Relaxed surfaces of PtAgBi2 (P-3m1)

Miller indices refer to the conventional cell with roughly a = 4.5 Å, c = 5.7 Å. A slab's termination, or an adsorbate's site, needn't be the most stable one. Unless it was free, the lattice is the bulk crystal's, which may come from another functional.

A (10-10) slab (3 Ag, 6 Bi and 3 Pt atoms), relaxed in r2SCAN:
12
Lattice="4.4575 0 0 0 5.7096 0 0 0 24.7541" pbc="T T F"
Bi 0 4.552 7.394
Ag 2.229 2.739 8.39
Pt 2.229 5.586 8.635
Bi 0 1.241 9.685
Bi 2.229 4.447 11.183
Pt 0 0 12.377
Ag 0 2.855 12.377
Bi 2.229 1.262 13.571
Bi 0 4.469 15.069
Pt 2.229 0.123 16.119
Ag 2.229 2.97 16.364
Bi 0 1.157 17.36

A (10-10) slab with H added as an adsorbate (6 Ag, 12 Bi, 1 H and 6 Pt atoms), relaxed in r2SCAN with the first 14 atoms held:
25
Lattice="4.4575 5.7096 0 -4.4575 5.7096 0 0 0 24.7541" pbc="T T F"
Bi 0 4.552 6.144
Bi 0 10.262 6.144
Ag -2.229 8.449 7.14
Ag 2.229 8.449 7.14
Pt -2.229 5.586 7.385
Pt 2.229 5.586 7.385
Bi 0 1.241 8.435
Bi 0 6.951 8.435
Bi -2.229 4.447 9.933
Bi 2.229 4.447 9.933
Pt 0 0 11.127
Ag 0 2.855 11.127
Pt 0 5.71 11.127
Ag 0 8.564 11.127
Bi 2.229 7.009 12.287
Bi -2.229 7.001 12.372
Bi 0.018 4.545 13.797
Bi -0.018 10.252 13.799
Pt 2.229 5.911 14.846
Ag -2.225 3.024 15.021
Pt -2.228 5.854 14.991
Ag 2.225 3.031 15.119
Bi -0.047 1.306 16.134
Bi 0.047 7.021 16.13
H -2.226 5.094 16.39

A (10-10) slab with H added as an adsorbate (6 Ag, 12 Bi, 1 H and 6 Pt atoms), relaxed in r2SCAN with the first 14 atoms held:
25
Lattice="4.4575 5.7096 0 -4.4575 5.7096 0 0 0 24.7541" pbc="T T F"
Bi 0 4.552 6.144
Bi 0 10.262 6.144
Ag -2.229 8.449 7.14
Ag 2.229 8.449 7.14
Pt -2.229 5.586 7.385
Pt 2.229 5.586 7.385
Bi 0 1.241 8.435
Bi 0 6.951 8.435
Bi -2.229 4.447 9.933
Bi 2.229 4.447 9.933
Pt 0 0 11.127
Ag 0 2.855 11.127
Pt 0 5.71 11.127
Ag 0 8.564 11.127
Bi -2.233 6.97 12.376
Bi 2.24 6.983 12.354
Bi 0.015 4.522 13.721
Bi -0.023 10.136 13.782
Pt -2.23 5.735 14.895
Pt 2.25 5.802 14.903
Ag -2.215 2.914 15.125
Ag 2.169 2.928 15.197
H 0.313 2.636 15.996
Bi -0.014 6.86 16.086
Bi 0.031 0.776 16.424

A (10-10) slab with CO added as an adsorbate (6 Ag, 12 Bi, 1 C, 1 O and 6 Pt atoms), relaxed in r2SCAN with the first 14 atoms held:
26
Lattice="4.4575 5.7096 0 -4.4575 5.7096 0 0 0 24.7541" pbc="T T F"
Bi 0 4.552 6.144
Bi 0 10.262 6.144
Ag -2.229 8.449 7.14
Ag 2.229 8.449 7.14
Pt -2.229 5.586 7.385
Pt 2.229 5.586 7.385
Bi 0 1.241 8.435
Bi 0 6.951 8.435
Bi -2.229 4.447 9.933
Bi 2.229 4.447 9.933
Pt 0 0 11.127
Ag 0 2.855 11.127
Pt 0 5.71 11.127
Ag 0 8.564 11.127
Bi 2.229 6.996 12.252
Bi -2.229 6.954 12.481
Bi 0.04 4.544 13.769
Bi -0.038 10.251 13.77
Ag -2.225 2.983 14.751
Pt 2.23 5.878 14.843
Ag 2.227 2.996 15.095
Pt -2.228 5.79 15.149
Bi -0.137 1.453 16.107
Bi 0.138 7.167 16.102
C -2.226 5.083 16.892
O -2.224 4.668 17.963

A (10-10) slab (6 Ag, 12 Bi and 6 Pt atoms), relaxed in r2SCAN with the first 14 atoms held:
24
Lattice="4.4575 5.7096 0 -4.4575 5.7096 0 0 0 24.7541" pbc="T T F"
Bi 0 4.552 6.144
Bi 0 10.262 6.144
Ag -2.229 8.449 7.14
Ag 2.229 8.449 7.14
Pt -2.229 5.586 7.385
Pt 2.229 5.586 7.385
Bi 0 1.241 8.435
Bi 0 6.951 8.435
Bi -2.229 4.447 9.933
Bi 2.229 4.447 9.933
Pt 0 0 11.127
Ag 0 2.855 11.127
Pt 0 5.71 11.127
Ag 0 8.564 11.127
Bi -2.229 6.992 12.324
Bi 2.229 6.991 12.323
Bi -0.001 4.516 13.825
Bi 0.002 10.224 13.826
Pt -2.228 5.889 14.889
Pt 2.229 5.886 14.888
Ag -2.227 3.022 15.126
Ag 2.228 3.024 15.126
Bi -0.001 1.219 16.129
Bi 0.002 6.931 16.127
